Relaxed surfaces of Ti3O (P-31c)

Miller indices refer to the conventional cell with roughly a = 5.2 Å, c = 9.6 Å. A slab's termination, or an adsorbate's site, needn't be the most stable one. Unless it was free, the lattice is the bulk crystal's, which may come from another functional.

A (0001) slab with H added as an adsorbate (HO12Ti36), relaxed in RPBE with the first 27 atoms held:
49
Lattice="0 9.0026 0 -7.7965 4.5013 0 0 0 24.2863" pbc="T T F"
O -5.198 3.001 6.4
O 0 3.001 6.4
O -2.599 7.502 6.4
Ti -1.677 3 7.397
Ti -4.36 4.454 7.397
Ti -6.957 6.05 7.397
Ti -1.759 6.05 7.397
Ti -4.276 7.501 7.397
Ti -6.959 8.955 7.397
Ti -1.761 8.955 7.397
Ti -4.358 10.552 7.397
Ti -6.875 12.002 7.397
Ti -0.883 1.476 9.621
Ti -3.436 2.998 9.621
Ti -6.077 4.528 9.621
Ti -0.879 4.528 9.621
Ti -3.482 5.977 9.621
Ti -6.035 7.5 9.621
Ti -0.837 7.5 9.621
Ti -3.478 9.029 9.621
Ti -6.081 10.479 9.621
O 0 0 10.893
O -2.599 1.5 10.893
O -2.599 4.501 10.893
O -5.198 6.002 10.893
O 0 6.002 10.893
O -5.198 9.003 10.893
Ti -1.77 3.002 12.184
Ti -4.312 4.527 12.165
Ti -6.913 5.968 12.184
Ti -1.714 5.972 12.178
Ti -4.367 7.499 12.178
Ti -6.91 9.034 12.184
Ti -1.718 9.034 12.178
Ti -4.319 10.472 12.165
Ti -6.964 12.007 12.165
Ti -0.813 1.45 14.425
Ti -3.467 3.049 14.392
Ti -6.106 4.475 14.392
Ti -0.938 4.478 14.425
Ti -3.426 5.967 14.405
Ti -6.049 7.573 14.425
Ti -0.858 7.553 14.405
Ti -3.516 8.984 14.405
Ti -6.023 10.479 14.392
H -0.001 3 15.386
O -2.632 4.482 15.401
O -5.199 9.039 15.401
O -7.765 13.485 15.401

A (0001) slab with H added as an adsorbate (HO12Ti36), relaxed in RPBE with the first 27 atoms held:
49
Lattice="0 9.0026 0 -7.7965 4.5013 0 0 0 24.2863" pbc="T T F"
O 0 0 6.394
O -2.599 4.501 6.394
O -5.198 9.003 6.394
Ti -0.838 1.454 7.385
Ti -3.439 3.048 7.385
Ti -6.118 4.5 7.385
Ti -0.92 4.5 7.385
Ti -3.437 5.955 7.385
Ti -6.038 7.55 7.385
Ti -0.84 7.55 7.385
Ti -3.519 9.001 7.385
Ti -6.036 10.457 7.385
Ti -1.762 2.998 9.621
Ti -4.319 4.528 9.621
Ti -6.913 5.977 9.621
Ti -1.716 5.977 9.621
Ti -4.361 7.5 9.621
Ti -6.918 9.029 9.621
Ti -1.72 9.029 9.621
Ti -4.315 10.479 9.621
Ti -6.96 12.001 9.621
O 0 0 10.893
O -2.599 1.5 10.893
O -2.599 4.501 10.893
O -5.198 6.002 10.893
O 0 6.002 10.893
O -5.198 9.003 10.893
Ti -0.879 1.482 12.181
Ti -3.443 2.999 12.181
Ti -6.07 4.521 12.172
Ti -0.879 4.527 12.177
Ti -3.479 5.987 12.172
Ti -6.044 7.498 12.172
Ti -0.838 7.5 12.176
Ti -3.475 9.022 12.181
Ti -6.08 10.479 12.177
Ti -1.672 2.979 14.412
Ti -4.371 4.469 14.387
Ti -6.938 6.052 14.387
Ti -1.744 6.06 14.397
Ti -4.284 7.484 14.387
Ti -6.975 8.964 14.397
Ti -1.782 8.961 14.412
Ti -4.343 10.567 14.412
Ti -6.874 11.984 14.397
H -2.599 1.5 15.397
O -5.197 3.033 15.399
O -7.769 7.485 15.399
O -2.627 7.487 15.399
